Relaxed structures from a DFT study of these cases:
- an N vacancy with added S near the interface of Si3N4 on Si(001)
- an N vacancy near the interface of Si3N4 on Si(001)

They can include metastable forms and reference structures, such as a clean host or a free molecule. Learned potentials proposed many of the starting structures, and made any amorphous part.

A periodic cell (H18N71Si163, charge +1), relaxed in r2SCAN:
252
Lattice="11.5491 0 0 0 11.5491 0 0.5542 0.4135 28.1478" pbc="T T T"
N 6.856 3.516 0.027
Si 6.568 8.936 0.049
N 11.401 5.006 0.07
N 6.566 10.626 0.126
H 0.103 5.973 0.24
N 4.035 3.923 0.465
N 4.162 0.209 0.573
Si 9.717 0.445 0.801
Si 9.929 4.537 0.971
Si 9.717 8.451 0.983
Si 2.475 3.452 1.14
Si 5.638 3.791 1.215
Si 2.553 11.512 1.239
Si 2.808 7.725 1.325
Si 5.651 11.406 1.414
Si 5.205 7.829 1.545
Si 9.966 2.362 2.217
Si 2.118 5.664 2.338
Si 9.764 6.374 2.369
Si 5.879 5.805 2.507
Si 9.622 10.2 2.485
Si 5.988 1.915 2.579
Si 2.158 9.636 2.578
Si 2.261 1.804 2.703
Si 5.711 9.674 2.931
Si 8.031 2.172 3.723
Si 0.177 6.062 3.698
Si 0.196 2.157 3.788
Si 7.866 6.056 3.768
Si 0.091 9.892 3.767
Si 3.957 5.78 3.884
Si 7.816 9.857 3.956
Si 4.138 1.942 4.053
Si 3.833 9.743 4.22
Si 0.17 4.121 5.11
Si 7.918 4.091 5.117
Si 0.153 7.936 5.139
Si 0.153 0.236 5.19
Si 7.882 0.284 5.221
Si 7.842 7.895 5.24
Si 4.034 3.94 5.301
Si 3.939 7.71 5.318
Si 3.991 0.136 5.489
Si 9.814 4.082 6.518
Si 9.797 0.203 6.594
Si 2.049 4.052 6.562
Si 6.006 4.053 6.56
Si 2.007 7.866 6.61
Si 5.919 7.857 6.599
Si 9.795 7.88 6.554
Si 1.999 0.224 6.682
Si 5.998 0.21 6.676
Si 9.794 2.173 7.914
Si 9.792 5.974 7.941
Si 9.79 9.799 7.944
Si 2.021 2.175 7.981
Si 5.959 2.169 7.976
Si 2.036 5.955 7.959
Si 5.951 5.954 7.962
Si 2.05 9.792 7.967
Si 5.955 9.785 7.965
Si 3.989 2.182 9.289
Si 7.89 2.178 9.312
Si 11.668 2.18 9.344
Si 3.989 5.99 9.286
Si 7.865 5.982 9.323
Si 11.692 5.966 9.338
Si 4.001 9.812 9.294
Si 7.866 9.788 9.329
Si 11.699 9.783 9.343
Si 3.996 0.218 10.593
Si 7.87 0.222 10.612
Si 11.696 0.21 10.625
Si 3.978 4.099 10.673
Si 7.858 4.088 10.715
Si 11.691 4.092 10.736
Si 3.993 7.892 10.689
Si 7.845 7.88 10.725
Si 11.703 7.862 10.736
Si 5.921 0.263 11.928
Si 2.083 0.242 11.957
Si 5.889 4.111 12.04
Si 9.783 11.711 11.972
Si 2.089 4.119 12.084
Si 9.776 4.098 12.089
Si 2.095 7.899 12.108
Si 5.893 7.908 12.089
Si 9.767 7.854 12.087
Si 2.129 2.147 13.348
Si 9.795 2.092 13.286
Si 5.85 2.158 13.33
Si 5.927 9.935 13.312
Si 9.772 9.809 13.37
Si 2.044 9.911 13.35
Si 5.89 5.976 13.503
Si 9.745 5.979 13.541
Si 2.117 5.989 13.56
Si 7.831 2.036 14.53
Si 11.733 2.044 14.614
Si 3.989 10.125 14.627
Si 7.832 9.777 14.685
Si 11.683 9.846 14.742
Si 3.981 2.232 14.818
Si 7.784 5.894 14.908
Si 11.707 6.038 14.893
Si 4.039 6.06 15.018
Si 7.798 11.748 15.941
Si 11.614 3.913 15.997
Si 4.102 8.29 15.981
Si 7.859 3.775 16.05
Si 7.741 7.903 16.15
Si 11.601 11.779 16.094
Si 3.894 0.371 16.245
Si 11.81 8.016 16.239
Si 4.117 3.996 16.451
H 9.583 9.797 17.174
Si 9.63 0.691 17.326
Si 9.773 3.167 17.272
Si 9.715 8.303 17.309
Si 1.905 4.062 17.384
Si 2.331 8.641 17.413
Si 5.967 11.731 17.397
Si 5.882 8.561 17.479
Si 1.839 11.787 17.625
Si 6.202 3.249 17.65
N 6.04 10.164 18.196
N 2.082 10.166 18.308
N 6.266 1.585 18.448
N 2.736 7.375 18.552
N 5.626 7.388 18.737
N 9.795 4.01 18.846
H 6.384 6.719 18.842
N 1.351 4.535 18.929
H 11.57 7.127 18.922
H 6.781 10.13 18.909
N 6.662 4.347 18.957
N 4.025 5.076 19.437
Si 4.168 6.817 19.415
N 11.098 9.865 19.468
Si 9.865 11.108 19.451
Si 1.336 7.288 19.575
Si 9.802 8.665 19.617
Si 8.233 4.062 19.679
Si 11.318 4.192 19.713
Si 1.216 10.091 19.833
Si 0.655 1.174 20.114
N 8.693 9.999 20.108
Si 6.426 1.674 20.217
Si 5.384 4.285 20.201
Si 2.501 4.867 20.295
N 10.55 0.747 20.426
N 0.498 2.828 20.543
N 7.84 2.603 20.603
N 1.601 8.674 20.585
H 9.952 1.537 20.655
N 5.122 2.689 20.712
N 1.749 6.285 20.844
H 4.012 10.241 20.88
N 1.561 11.448 20.903
N 9.312 7.71 20.992
H 6.126 8.637 21.041
N 8.42 5.022 21.096
N 10.983 4.996 21.231
N 4.153 7.145 21.188
N 6.009 0.528 21.49
H 6.538 5.785 21.606
Si 2.577 7.689 21.56
Si 8.346 9.158 21.616
N 5.802 5.093 21.666
Si 9.633 6.108 21.691
N 3.12 4.329 21.817
N 6.621 9.165 21.76
N 4.006 10.359 21.895
Si 11.28 3.419 21.994
Si 8.321 3.558 21.994
Si 4.909 1.758 22.161
Si 4.307 5.684 22.224
Si 5.718 10.537 22.299
Si 2.677 11.421 22.285
N 3.197 1.527 22.364
N 9.808 2.742 22.364
H 11.611 8.749 22.522
Si 2.538 3.057 22.839
H 11.049 11.491 22.805
N 11.325 7.937 23.057
N 2.429 8.049 23.142
N 0.846 2.976 23.168
N 8.978 9.494 23.233
N 9.326 6.368 23.423
N 8.017 3.766 23.7
N 8.242 0.905 23.846
N 5.462 2.005 23.813
Si 9.836 8.044 23.844
N 10.912 11.47 23.815
Si 9.128 2.371 23.893
N 4.236 5.914 23.919
N 2.129 10.798 23.852
Si 1.117 7.396 23.953
N 6.069 10.794 24.004
N 1.375 5.751 24.071
Si 9.245 11.04 24.18
H 4.464 7.891 24.251
Si 6.608 0.851 24.445
N 3.093 3.493 24.375
Si 2.689 9.204 24.359
H 0.613 5.233 24.502
Si 8.411 5.283 24.482
Si 2.838 5.171 24.743
N 4.326 8.786 24.711
Si 12.007 2.711 24.812
Si 0.813 11.503 24.791
N 7.065 6.265 24.881
Si 5.516 5.607 25.022
N 10.303 2.476 25.053
Si 4.483 2.764 25.071
Si 5.58 9.74 25.296
N 1.415 8.391 25.353
N 1.308 1.457 25.522
N 10.108 8.366 25.565
N 5.25 4.109 25.791
N 11.967 4.057 25.87
N 8.821 10.809 25.855
N 9.127 4.836 26.011
N 6.591 0.985 26.185
Si 10.331 3.683 26.241
N 11.898 10.683 26.163
N 3.936 1.701 26.31
N 6.996 8.814 26.28
Si 11.673 9.005 26.285
Si 6.788 7.049 26.441
Si 8.829 9.199 26.362
N 2.824 5.317 26.477
N 4.766 10.553 26.525
N 5.212 6.49 26.565
Si 2.316 1.694 26.935
Si 5.05 0.609 27.002
H 4.066 10.008 27.011
Si 8.016 11.918 27.032
Si 1.423 4.551 27.142
Si 4.45 5.04 27.069
H 10.318 3.226 27.627
Si 8.593 5.052 27.679
N 7.815 6.559 27.681
Si 12.006 11.055 27.84
N 9.051 1.316 27.888
N 2.063 3.162 27.926
H 2.985 8.328 28.041
N 11.61 9.224 28.048
N 2.045 11.866 27.995
H 7.741 2.959 28.12
H 8.402 7.289 28.075
N 8.848 8.984 28.071

A periodic cell (H18N71Si163, net moment 1 μB), relaxed in r2SCAN:
252
Lattice="11.5491 0 0 0 11.5491 0 0.5542 0.4135 28.1478" pbc="T T T"
N 6.854 3.522 0.029
Si 6.551 8.943 0.045
N 11.396 5.029 0.096
N 6.545 10.63 0.126
H 0.093 5.997 0.269
N 4.032 3.93 0.461
N 4.152 0.222 0.573
Si 9.705 0.446 0.801
Si 9.917 4.556 0.982
Si 9.707 8.453 0.976
Si 2.474 3.46 1.143
Si 5.634 3.794 1.213
Si 2.546 11.524 1.242
Si 2.813 7.726 1.329
Si 5.64 11.412 1.413
Si 5.207 7.831 1.552
Si 9.965 2.364 2.215
Si 2.124 5.665 2.343
Si 9.765 6.385 2.382
Si 5.883 5.804 2.508
Si 9.626 10.197 2.484
Si 5.991 1.916 2.576
Si 2.165 9.639 2.578
Si 2.269 1.809 2.708
Si 5.716 9.677 2.932
Si 8.037 2.163 3.723
Si 0.186 6.058 3.7
Si 0.202 2.151 3.786
Si 7.871 6.048 3.774
Si 0.1 9.885 3.765
Si 3.966 5.773 3.888
Si 7.824 9.848 3.956
Si 4.149 1.934 4.057
Si 3.841 9.736 4.223
Si 0.192 4.112 5.107
Si 7.936 4.079 5.117
Si 0.176 7.928 5.139
Si 0.173 0.227 5.19
Si 7.901 0.272 5.224
Si 7.858 7.886 5.242
Si 4.055 3.931 5.303
Si 3.957 7.702 5.319
Si 4.013 0.125 5.494
Si 9.84 4.064 6.511
Si 9.82 7.864 6.549
Si 9.821 0.186 6.595
Si 2.073 4.036 6.563
Si 6.03 4.037 6.561
Si 2.03 7.85 6.613
Si 5.939 7.843 6.6
Si 2.021 0.207 6.686
Si 6.023 0.192 6.684
Si 9.83 2.157 7.91
Si 9.832 5.954 7.93
Si 9.825 9.776 7.943
Si 2.054 2.158 7.984
Si 5.994 2.153 7.978
Si 2.071 5.937 7.961
Si 5.984 5.938 7.961
Si 2.083 9.773 7.972
Si 5.989 9.761 7.972
Si 4.026 2.163 9.291
Si 7.931 2.16 9.309
Si 11.703 2.159 9.346
Si 11.728 5.939 9.336
Si 4.028 5.965 9.29
Si 7.912 5.956 9.305
Si 7.909 9.749 9.33
Si 0.185 9.754 9.347
Si 4.037 9.784 9.301
Si 4.041 0.194 10.59
Si 7.92 0.194 10.592
Si 11.739 0.184 10.622
Si 4.024 4.075 10.68
Si 7.909 4.076 10.707
Si 11.738 4.068 10.74
Si 7.914 7.83 10.726
Si 11.752 7.828 10.741
Si 4.043 7.861 10.698
Si 5.981 0.231 11.907
Si 2.129 0.217 11.951
Si 5.948 4.089 12.035
Si 9.823 11.683 11.963
Si 2.136 4.09 12.093
Si 9.823 4.082 12.09
Si 2.143 7.848 12.116
Si 5.967 7.842 12.078
Si 9.83 7.802 12.111
Si 2.173 2.113 13.349
Si 5.925 2.127 13.304
Si 9.831 2.068 13.263
Si 2.107 9.874 13.327
Si 6.042 9.877 13.256
Si 9.837 9.779 13.363
Si 5.926 5.931 13.533
Si 2.175 5.947 13.59
Si 9.837 5.932 13.59
Si 7.889 2.011 14.538
Si 4.109 10.013 14.526
Si 11.75 2.048 14.59
Si 7.91 9.76 14.692
Si 11.749 9.826 14.73
Si 4.067 2.208 14.77
Si 7.842 5.853 14.908
Si 11.801 5.95 14.98
Si 4.079 5.961 15.079
Si 4.156 8.242 15.961
Si 7.931 11.731 15.972
Si 4.094 0.262 16.057
Si 7.899 3.746 16.064
Si 11.766 3.816 16.093
Si 7.796 7.869 16.138
Si 11.69 11.778 16.055
Si 0.329 8.009 16.231
Si 4.07 3.869 16.512
H 9.629 9.787 17.151
Si 2.109 0.321 17.319
Si 9.827 3.169 17.267
Si 9.774 8.295 17.279
Si 9.761 0.719 17.375
Si 2.394 8.726 17.383
Si 6.071 11.699 17.383
Si 5.933 8.532 17.465
Si 6.204 3.224 17.637
Si 1.952 3.287 17.607
N 6.094 10.134 18.177
N 2.118 10.308 18.244
N 6.289 1.554 18.453
N 2.801 7.428 18.496
N 5.673 7.379 18.741
H 6.418 6.695 18.843
H 11.619 7.114 18.801
N 9.793 3.986 18.854
H 6.836 10.085 18.892
N 1.382 4.314 18.984
N 6.671 4.321 18.953
N 4.038 5.092 19.417
Si 4.191 6.828 19.391
Si 1.37 7.306 19.467
N 11.081 9.902 19.465
Si 9.835 11.117 19.524
Si 9.802 8.664 19.582
Si 8.24 4.042 19.686
Si 11.324 4.089 19.738
Si 1.211 10.153 19.748
N 8.639 9.946 20.027
Si 6.408 1.679 20.22
Si 5.38 4.294 20.182
Si 2.495 4.86 20.238
N 1.616 8.705 20.468
N 7.818 2.605 20.646
N 5.098 2.7 20.699
N 11.844 2.72 20.651
N 1.747 6.304 20.748
N 10.25 0.558 20.817
H 3.966 10.249 20.881
N 1.507 11.437 20.876
H 9.606 1.323 21.017
N 9.298 7.718 20.971
H 6.086 8.672 21.013
N 8.397 5.032 21.095
Si 11.84 1.094 21.156
N 10.972 5.032 21.212
N 4.139 7.167 21.169
N 5.975 0.545 21.497
Si 2.548 7.713 21.487
H 6.51 5.803 21.596
Si 8.312 9.158 21.573
N 5.78 5.104 21.659
Si 9.619 6.122 21.667
N 6.585 9.187 21.738
N 3.089 4.365 21.802
N 3.967 10.395 21.893
Si 8.256 3.598 22.029
Si 4.864 1.779 22.149
Si 11.214 3.521 22.052
Si 4.278 5.705 22.203
Si 5.683 10.556 22.291
Si 2.627 11.452 22.271
N 3.147 1.564 22.363
N 9.752 2.836 22.452
H 11.568 8.752 22.467
Si 2.496 3.109 22.835
H 10.995 11.413 22.883
N 11.289 7.956 23.029
N 2.384 8.085 23.077
N 0.81 3.126 23.223
N 8.934 9.509 23.208
N 9.298 6.384 23.411
N 7.928 3.801 23.744
N 5.422 2.014 23.81
Si 9.803 8.067 23.819
N 2.095 10.829 23.846
N 8.207 0.935 23.866
Si 9.066 2.42 23.947
N 4.215 5.943 23.909
Si 1.09 7.424 23.912
N 10.86 11.431 23.89
N 6.041 10.806 24.001
N 1.357 5.787 24.079
H 4.431 7.907 24.231
Si 9.189 11.047 24.188
Si 2.657 9.228 24.311
Si 6.569 0.867 24.443
N 3.077 3.525 24.372
H 0.593 5.27 24.504
Si 8.38 5.32 24.486
Si 2.82 5.201 24.741
N 4.289 8.804 24.687
Si 11.971 2.752 24.835
Si 0.788 11.524 24.804
N 7.039 6.305 24.887
Si 5.492 5.633 25.013
N 10.265 2.5 25.09
Si 4.458 2.787 25.065
N 1.39 8.416 25.312
Si 5.541 9.755 25.287
N 1.277 1.488 25.528
N 10.087 8.39 25.547
N 5.233 4.13 25.785
N 11.935 4.087 25.905
N 8.775 10.816 25.863
N 9.107 4.88 26.019
N 6.562 1 26.188
N 11.911 10.695 26.182
N 3.912 1.725 26.313
Si 10.3 3.718 26.263
N 6.968 8.828 26.291
Si 11.66 9.02 26.267
Si 6.757 7.067 26.449
Si 8.809 9.206 26.36
N 2.806 5.333 26.482
N 4.733 10.569 26.52
N 5.183 6.51 26.565
Si 2.293 1.715 26.94
Si 5.023 0.625 26.998
H 4.017 10.032 26.99
Si 7.987 11.925 27.032
Si 4.434 5.053 27.065
Si 1.408 4.576 27.159
H 10.258 3.255 27.647
Si 8.576 5.078 27.686
N 7.776 6.573 27.696
N 9.031 1.312 27.895
N 2.048 3.182 27.938
Si 12.002 11.055 27.851
H 2.989 8.324 28.045
N 11.6 9.217 28.041
N 2.032 11.887 28.005
H 7.747 2.968 28.122
H 8.365 7.304 28.087
N 8.834 8.988 28.07

A periodic cell (H18N71Si163, net moment 1 μB), relaxed in r2SCAN:
252
Lattice="11.5491 0 0 0 11.5491 0 0.5542 0.4135 28.1478" pbc="T T T"
N 6.856 3.506 0.019
Si 6.569 8.922 0.026
N 11.402 4.982 0.056
N 6.566 10.612 0.11
H 0.094 5.954 0.211
N 4.035 3.916 0.462
N 4.162 0.192 0.556
Si 9.717 0.427 0.791
Si 9.932 4.513 0.958
Si 9.718 8.438 0.961
Si 2.471 3.44 1.127
Si 5.64 3.785 1.21
Si 2.549 11.505 1.218
Si 2.811 7.72 1.331
Si 5.652 11.395 1.399
Si 5.21 7.823 1.54
Si 9.964 2.346 2.214
Si 2.12 5.659 2.345
Si 9.763 6.358 2.357
Si 5.88 5.8 2.509
Si 9.623 10.183 2.477
Si 5.985 1.907 2.575
Si 2.159 9.637 2.578
Si 2.259 1.795 2.695
Si 5.716 9.669 2.927
Si 8.026 2.168 3.729
Si 0.174 6.059 3.699
Si 0.195 2.152 3.789
Si 7.868 6.055 3.775
Si 0.091 9.889 3.77
Si 3.96 5.783 3.895
Si 7.819 9.854 3.96
Si 4.135 1.942 4.053
Si 3.839 9.747 4.221
Si 0.168 4.119 5.115
Si 7.917 4.09 5.128
Si 0.15 7.934 5.148
Si 0.151 0.235 5.199
Si 7.882 0.281 5.235
Si 4.036 3.941 5.311
Si 3.942 7.718 5.335
Si 7.842 7.896 5.255
Si 3.992 0.138 5.498
Si 9.815 4.085 6.533
Si 9.797 0.208 6.613
Si 2.047 4.055 6.572
Si 6.007 4.058 6.58
Si 2.004 7.871 6.624
Si 5.923 7.87 6.63
Si 9.795 7.886 6.575
Si 1.997 0.227 6.694
Si 5.997 0.215 6.697
Si 9.797 2.181 7.937
Si 2.018 2.18 7.997
Si 5.961 2.175 8.003
Si 2.033 5.959 7.974
Si 5.953 5.961 7.991
Si 9.793 5.977 7.963
Si 2.041 9.799 7.986
Si 5.959 9.801 8.009
Si 9.791 9.807 7.972
Si 3.982 2.194 9.311
Si 7.895 2.192 9.343
Si 3.982 5.996 9.309
Si 3.985 9.823 9.325
Si 11.671 2.193 9.373
Si 7.872 5.991 9.358
Si 11.694 5.973 9.365
Si 7.88 9.811 9.378
Si 11.697 9.797 9.38
Si 3.975 0.235 10.623
Si 11.698 0.23 10.667
Si 7.895 0.256 10.671
Si 3.966 4.108 10.704
Si 3.974 7.897 10.716
Si 7.864 4.097 10.759
Si 11.697 4.104 10.775
Si 7.853 7.891 10.766
Si 11.704 7.869 10.77
Si 5.912 0.272 11.936
Si 2.072 0.281 12.017
Si 9.814 0.228 12.059
Si 2.087 4.133 12.14
Si 5.879 4.117 12.067
Si 9.788 4.118 12.141
Si 5.881 7.906 12.103
Si 9.778 7.87 12.139
Si 2.085 7.898 12.159
Si 5.826 2.153 13.343
Si 5.923 9.938 13.311
Si 2.115 2.181 13.441
Si 9.866 2.162 13.418
Si 9.793 9.841 13.411
Si 2.05 9.927 13.378
Si 5.851 5.985 13.529
Si 2.104 5.995 13.634
Si 9.763 5.991 13.602
Si 7.812 2.037 14.521
Si 4.003 10.13 14.643
Si 7.826 9.777 14.684
Si 11.798 2.207 14.848
Si 11.706 9.91 14.791
Si 3.986 2.239 14.878
Si 7.756 5.897 14.906
Si 11.705 6.039 15.009
Si 4.03 6.032 15.093
Si 7.771 11.745 15.93
Si 7.682 3.776 16.019
Si 4.125 8.293 15.99
Si 7.74 7.903 16.148
Si 11.62 0.284 16.174
Si 3.868 0.355 16.275
Si 11.496 4.064 16.337
Si 11.835 8.069 16.262
Si 3.995 3.966 16.549
Si 9.549 3.128 17.189
H 9.555 9.801 17.184
Si 9.585 0.678 17.323
Si 9.719 8.308 17.295
Si 2.374 8.675 17.432
Si 5.947 11.743 17.394
Si 5.905 8.588 17.494
Si 1.837 0.279 17.742
Si 6.092 3.257 17.656
N 0.658 4.165 17.987
Si 2.28 3.523 18.231
N 6.053 10.189 18.2
N 2.1 10.168 18.368
N 6.226 1.586 18.452
N 2.817 7.367 18.517
H 11.64 6.957 18.732
N 9.625 3.911 18.774
N 5.69 7.472 18.807
N 6.667 4.324 18.946
H 6.439 6.789 18.888
H 6.796 10.16 18.91
Si 4.231 6.85 19.442
Si 1.37 7.145 19.438
Si 11.202 4.095 19.462
N 4.218 5.146 19.473
N 11.071 9.851 19.464
Si 9.848 11.109 19.457
Si 9.773 8.661 19.596
Si 8.186 4.006 19.664
Si 1.185 10.009 19.856
Si 0.654 1.12 20.054
N 8.669 9.994 20.1
Si 6.406 1.666 20.21
Si 2.719 4.658 20.247
Si 5.492 4.323 20.251
N 0.489 2.835 20.387
N 10.546 0.726 20.45
N 1.491 8.505 20.525
N 7.825 2.563 20.621
N 1.804 6.071 20.643
H 9.959 1.527 20.665
N 5.147 2.726 20.737
H 3.978 10.152 20.896
N 1.53 11.383 20.925
N 10.951 4.983 21.027
N 9.28 7.695 20.962
H 6.127 8.666 20.984
N 8.393 4.991 21.065
N 4.123 7.148 21.212
N 5.981 0.522 21.478
Si 2.493 7.54 21.499
Si 9.62 6.076 21.606
Si 8.325 9.143 21.595
N 5.862 5.132 21.736
H 6.593 5.829 21.69
N 6.602 9.155 21.743
Si 11.308 3.453 21.852
N 3.233 4.327 21.866
N 3.995 10.345 21.898
Si 8.327 3.544 21.975
Si 4.907 1.765 22.154
Si 4.341 5.701 22.246
N 3.194 1.524 22.345
N 9.846 2.781 22.324
Si 5.702 10.53 22.28
Si 2.668 11.411 22.266
H 11.592 8.707 22.474
Si 2.563 3.065 22.83
H 11.051 11.459 22.773
N 11.304 7.909 23.028
N 0.857 3.016 23.079
N 2.383 8.01 23.073
N 8.961 9.469 23.215
N 9.325 6.327 23.372
N 8.027 3.73 23.684
N 8.254 0.895 23.814
N 5.459 1.999 23.809
Si 9.164 2.355 23.841
Si 9.816 8.011 23.808
N 2.128 10.781 23.834
N 10.911 11.442 23.785
N 4.239 5.924 23.943
Si 1.092 7.38 23.93
N 6.067 10.787 23.986
N 1.375 5.739 24.053
H 4.455 7.859 24.237
Si 9.243 11.02 24.152
Si 2.68 9.176 24.282
Si 6.616 0.846 24.423
N 3.073 3.482 24.393
H 0.615 5.211 24.472
Si 8.423 5.249 24.451
Si 12.032 2.72 24.738
Si 2.84 5.171 24.74
N 4.313 8.771 24.663
Si 0.809 11.488 24.763
N 7.08 6.235 24.875
N 10.334 2.459 25.005
Si 5.526 5.59 25.023
Si 4.479 2.753 25.066
N 1.409 8.383 25.313
Si 5.566 9.724 25.263
N 1.312 1.451 25.472
N 10.103 8.345 25.535
N 11.983 4.042 25.835
N 5.247 4.094 25.792
N 8.82 10.794 25.832
N 9.139 4.803 25.99
N 11.892 10.675 26.141
N 6.596 0.969 26.167
Si 10.351 3.652 26.205
N 3.938 1.678 26.295
N 6.998 8.794 26.263
Si 11.67 8.995 26.25
Si 8.829 9.183 26.335
Si 6.806 7.029 26.43
N 2.824 5.322 26.476
N 4.77 10.53 26.509
N 5.23 6.475 26.567
Si 2.312 1.679 26.9
Si 5.054 0.587 26.982
H 4.047 9.996 26.973
Si 8.019 11.901 27.012
Si 1.424 4.535 27.12
Si 4.45 5.035 27.065
H 10.345 3.195 27.593
Si 8.605 5.026 27.655
N 7.84 6.541 27.665
Si 12.004 11.039 27.817
N 9.054 1.296 27.873
N 2.067 3.147 27.903
H 2.985 8.322 28.048
N 8.85 8.975 28.049
N 11.609 9.208 28.021
N 2.041 11.855 27.971
H 7.73 2.946 28.11
H 8.426 7.269 28.06
